Relaxed crystal structures

CsTa4Te6 (P-1), relaxed in r2SCAN+rVV10:
{"group": "P-1", "cell": {"a": 7.043, "b": 10.412, "c": 10.094, "alpha": 97.73, "beta": 89.98, "gamma": 80.25}, "sites": [["Cs", "2i", 0.2024, 0.1881, 0.5171], ["Ta", "2i", 0.9692, 0.1474, 0.0188], ["Ta", "2i", 0.4568, 0.1478, 0.0185], ["Ta", "2i", 0.8488, 0.6017, 0.9545], ["Ta", "2i", 0.3505, 0.6005, 0.9538], ["Te", "2i", 0.9162, 0.3279, 0.8352], ["Te", "2i", 0.4204, 0.3278, 0.8341], ["Te", "2i", 0.9142, 0.3384, 0.2437], ["Te", "2i", 0.4168, 0.3378, 0.2439], ["Te", "2i", 0.252, -0.0076, 0.8278], ["Te", "2i", 0.7492, 0.0032, 0.8304]]}

CsTa4Te8 (P-6m2), relaxed in r2SCAN+rVV10:
{"group": "P-6m2", "cell": {"a": 7.418, "c": 9.807}, "sites": [["Cs", "1d", "1/3", "2/3", 0.5], ["Ta", "1a", 0, 0, 0], ["Ta", "3j", 0.5118, 0.4882, 0], ["Te", "2i", "2/3", "1/3", 0.1972], ["Te", "6n", 0.1675, 0.8325, 0.178]]}

CsTa7Te4 (Cmmm), relaxed in r2SCAN+rVV10:
{"group": "Cmmm", "cell": {"a": 4.915, "b": 50.444, "c": 4.916}, "sites": [["Cs", "4i", 0, 0.1171, 0], ["Ta", "2b", 0.5, 0, 0], ["Ta", "2d", 0, 0, 0.5], ["Ta", "4i", 0, 0.029, 0], ["Ta", "4j", 0, 0.5291, 0.5], ["Ta", "4i", 0, 0.205, 0], ["Ta", "4j", 0, 0.705, 0.5], ["Ta", "4j", 0, 0.2348, 0.5], ["Ta", "4i", 0, 0.7348, 0], ["Te", "4j", 0, 0.0595, 0.5], ["Te", "4i", 0, 0.5595, 0], ["Te", "4j", 0, 0.1746, 0.5], ["Te", "4i", 0, 0.6745, 0]]}

CsTa9Te16 (P-3m1), relaxed in r2SCAN+rVV10:
{"group": "P-3m1", "cell": {"a": 7.404, "c": 16.682}, "sites": [["Cs", "1b", 0, 0, 0.5], ["Ta", "1a", 0, 0, 0], ["Ta", "2c", 0, 0, 0.2082], ["Ta", "6i", 0.5158, 0.4842, 0.2069], ["Te", "6i", 0.1692, 0.8308, 0.1035], ["Te", "2d", "2/3", "1/3", 0.0895], ["Te", "6i", 0.1697, 0.8303, 0.3123], ["Te", "2d", "2/3", "1/3", 0.3252]]}

CsTa8Te12 (P-1), relaxed in vdW-DF-cx:
{"group": "P-1", "cell": {"a": 6.889, "b": 10.313, "c": 10.476, "alpha": 80.24, "beta": 89.94, "gamma": 80.38}, "sites": [["Cs", "1b", 0, 0, 0.5], ["Ta", "2i", 0.2162, 0.1442, 0.0179], ["Ta", "2i", 0.7116, 0.1442, 0.0179], ["Ta", "2i", 0.0961, 0.6157, 0.9569], ["Ta", "2i", 0.5961, 0.6158, 0.9566], ["Te", "2i", 0.1552, 0.3809, 0.8334], ["Te", "2i", 0.6551, 0.3807, 0.8334], ["Te", "2i", 0.1846, 0.2627, 0.2401], ["Te", "2i", 0.6834, 0.2626, 0.2401], ["Te", "2i", 0.9874, 0.0516, 0.8365], ["Te", "2i", 0.4877, 0.05, 0.832]]}

CsTa5Te10 (Amm2), relaxed in r2SCAN+rVV10:
{"group": "Amm2", "cell": {"a": 9.8, "b": 18.434, "c": 6.419}, "sites": [["Cs", "2b", 0.5, 0, 0], ["Ta", "2a", 0, 0, -0.0129], ["Ta", "4d", 0, 0.204, -0.0125], ["Ta", "4d", 0, 0.3932, 0.9881], ["Te", "4c", 0.1784, 0, 0.329], ["Te", "8f", 0.1895, 0.2006, 0.315], ["Te", "8f", 0.1826, 0.3984, 0.3216]]}

CsTa6Te12 (P-1), relaxed in r2SCAN+rVV10:
{"group": "P-1", "cell": {"a": 7.258, "b": 9.737, "c": 9.584, "alpha": 98.54, "beta": 79.28, "gamma": 79.26}, "sites": [["Cs", "1g", 0, 0.5, 0.5], ["Ta", "1a", 0, 0, 0], ["Ta", "1d", 0.5, 0, 0], ["Ta", "2i", 0.1823, 0.2823, 0.9902], ["Ta", "2i", 0.6821, 0.2811, 0.9886], ["Te", "2i", 0.1622, 0.1439, 0.211], ["Te", "2i", 0.6618, 0.1457, 0.2109], ["Te", "2i", 0.8402, 0.4762, 0.1541], ["Te", "2i", 0.3456, 0.4762, 0.1557], ["Te", "2i", -0.0119, 0.827, 0.2212], ["Te", "2i", 0.4897, 0.8277, 0.2212]]}

CsTa8Te12 (P-1), relaxed in r2SCAN+rVV10:
{"group": "P-1", "cell": {"a": 7.04, "b": 10.417, "c": 17.476, "alpha": 91.33, "beta": 84.22, "gamma": 80.28}, "sites": [["Cs", "2i", 0.2009, 0.186, 0.5102], ["Ta", "2i", 0.0251, 0.1917, 0.2222], ["Ta", "2i", 0.5179, 0.192, 0.222], ["Ta", "2i", 0.0949, 0.8979, 0.2029], ["Ta", "2i", 0.6048, 0.8979, 0.203], ["Ta", "2i", 0.9153, 0.6503, 0.187], ["Ta", "2i", 0.4164, 0.6495, 0.1864], ["Ta", "2i", 0.2067, 0.4372, 0.2382], ["Ta", "2i", 0.7057, 0.4376, 0.238], ["Te", "2i", -0.001, 0.3881, 0.1164], ["Te", "2i", 0.4989, 0.3881, 0.116], ["Te", "2i", 0.1253, 0.6997, 0.3081], ["Te", "2i", 0.6209, 0.6996, 0.3084], ["Te", "2i", 0.9456, 0.3599, 0.3523], ["Te", "2i", 0.4486, 0.3594, 0.3523], ["Te", "2i", 0.1732, 0.7323, 0.0738], ["Te", "2i", 0.6738, 0.7327, 0.0737], ["Te", "2i", 0.3329, 0.054, 0.1144], ["Te", "2i", 0.8318, 0.0583, 0.1146], ["Te", "2i", 0.788, 0.0364, 0.3115], ["Te", "2i", 0.2905, 0.028, 0.3102]]}

CsTa8Te12 (P-1), relaxed in r2SCAN+rVV10:
{"group": "P-1", "cell": {"a": 7.021, "b": 10.406, "c": 10.476, "alpha": 115.06, "beta": 90.09, "gamma": 80.29}, "sites": [["Cs", "1b", 0, 0, 0.5], ["Ta", "2i", 0.2133, 0.1547, 0.0175], ["Ta", "2i", 0.7094, 0.1546, 0.0174], ["Ta", "2i", 0.1026, 0.5894, 0.954], ["Ta", "2i", 0.6026, 0.5887, 0.9532], ["Te", "2i", 0.183, 0.2744, 0.8229], ["Te", "2i", 0.6794, 0.274, 0.8227], ["Te", "2i", 0.1466, 0.4153, 0.2572], ["Te", "2i", 0.647, 0.4151, 0.2571], ["Te", "2i", 0.0152, 0.9376, 0.8216], ["Te", "2i", 0.5147, 0.9393, 0.8181]]}
